Relaxed structures from a DFT study of the aqueous equilibrium [Ga(C2H4NO2)(H2O)4]²⁺ + C2H4NO2⁻ ⇌ [Ga(C2H4NO2)2(H2O)2]⁺ + 2 H2O; ligand, in any protonation state: glycinate

They can include metastable forms and fragments. Learned potentials proposed many of the starting structures.

A dissolved species (4 C, 1 Ga, 12 H, 2 N and 6 O atoms, charge +1, singlet), relaxed in B3LYP-D4 in a continuum of water:
25
pbc="F F F"
Ga -0.348 -0.062 0.034
N -0.621 1.292 -1.475
C 0.504 1.178 -2.428
C 1.235 -0.156 -2.275
O 0.961 -0.842 -1.213
O 2.055 -0.505 -3.127
H -1.511 1.097 -1.942
H -0.692 2.244 -1.104
H 0.164 1.29 -3.466
H 1.236 1.972 -2.221
N 0.127 -1.378 1.525
C 1.308 -0.868 2.256
C 1.524 0.624 2.002
O 0.848 1.145 1.03
O 2.331 1.25 2.692
H 0.307 -2.312 1.145
H -0.675 -1.473 2.155
H 2.208 -1.389 1.899
H 1.218 -1.044 3.336
O -1.955 0.676 1.122
O -1.802 -1.313 -0.756
H -2.786 0.837 0.642
H -2.431 -1.723 -0.138
H -1.759 1.493 1.612
H -1.448 -2.035 -1.304

A dissolved species (4 C, 1 Ga, 12 H, 2 N and 6 O atoms, charge +1, singlet), relaxed in B3LYP-D4 in a continuum of water:
25
pbc="F F F"
Ga 0.385 0.068 -0.105
N 0.03 0.33 1.901
C -0.259 -0.985 2.516
C -0.54 -2.059 1.464
O -0.966 -3.16 1.819
O -0.281 -1.748 0.235
H -0.762 0.968 2.027
H 0.83 0.777 2.357
H -1.114 -0.923 3.202
H 0.615 -1.32 3.094
N -1.411 0.802 -0.813
C -1.55 0.416 -2.233
C -0.209 -0.003 -2.835
O -0.107 -0.158 -4.053
O 0.762 -0.203 -2.002
H -1.424 1.821 -0.712
H -2.196 0.447 -0.26
H -1.976 1.231 -2.833
H -2.222 -0.451 -2.311
O 1.2 1.979 -0.188
O 2.309 -0.567 0.334
H 1.523 2.229 -1.071
H 3.012 -0.151 -0.195
H 2.43 -1.528 0.233
H 1.923 2.186 0.43

A dissolved species with 12 outer waters (4 C, 1 Ga, 36 H, 2 N and 18 O atoms, charge +1, singlet), relaxed in B3LYP-D4 in a continuum of water:
61
pbc="F F F"
Ga -0.632 -0.209 -0.387
N -1.27 -0.401 1.557
C -1.534 -1.827 1.82
C -1.874 -2.565 0.525
O -2.429 -3.675 0.577
O -1.527 -1.995 -0.57
H -2.153 0.121 1.661
H -0.589 -0.019 2.219
H -2.348 -1.964 2.544
H -0.629 -2.3 2.23
N -2.325 0.76 -1.083
C -2.364 0.693 -2.552
C -0.978 0.41 -3.121
O -0.73 0.651 -4.31
O -0.121 -0.103 -2.305
H -2.293 1.739 -0.766
H -3.161 0.351 -0.651
H -2.758 1.616 -2.997
H -3.01 -0.139 -2.869
O 0.29 1.549 0.023
O 1.088 -1.164 0.029
H 0.919 1.863 -0.687
H 1.917 -0.649 -0.208
H 1.179 -2.04 -0.44
H 0.799 1.52 0.894
O 3.295 0.138 -0.641
H 3.691 0.346 0.238
H 2.986 0.997 -1.007
O 1.967 1.392 -4.364
H 1.018 1.145 -4.463
H 2.391 0.536 -4.163
O 2.064 2.331 -1.808
H 2.008 2.065 -2.766
H 2.392 3.242 -1.791
O 4.102 0.722 1.922
H 4.721 1.488 2.029
H 4.487 -0.006 2.434
O -4.105 0.19 1.248
H -4.545 -0.482 1.826
H -4.604 1.007 1.387
O -5.305 -1.692 2.855
H -4.882 -2.587 2.812
H -5.235 -1.428 3.785
O 1.463 -3.361 -1.469
H 2.178 -3.942 -1.168
H 1.868 -2.787 -2.16
O 5.704 2.917 2.126
H 6.572 2.794 1.709
H 5.908 3.174 3.039
O 1.463 1.31 2.344
H 1.41 2.094 2.911
H 2.428 1.11 2.256
O -4.149 -4.174 2.632
H -3.46 -4.041 1.933
H -3.655 -4.42 3.429
O 2.33 -1.221 -3.043
H 2.897 -0.879 -2.327
H 1.449 -0.833 -2.837
O -1.771 3.468 0.19
H -0.934 2.958 0.189
H -1.614 4.206 -0.416
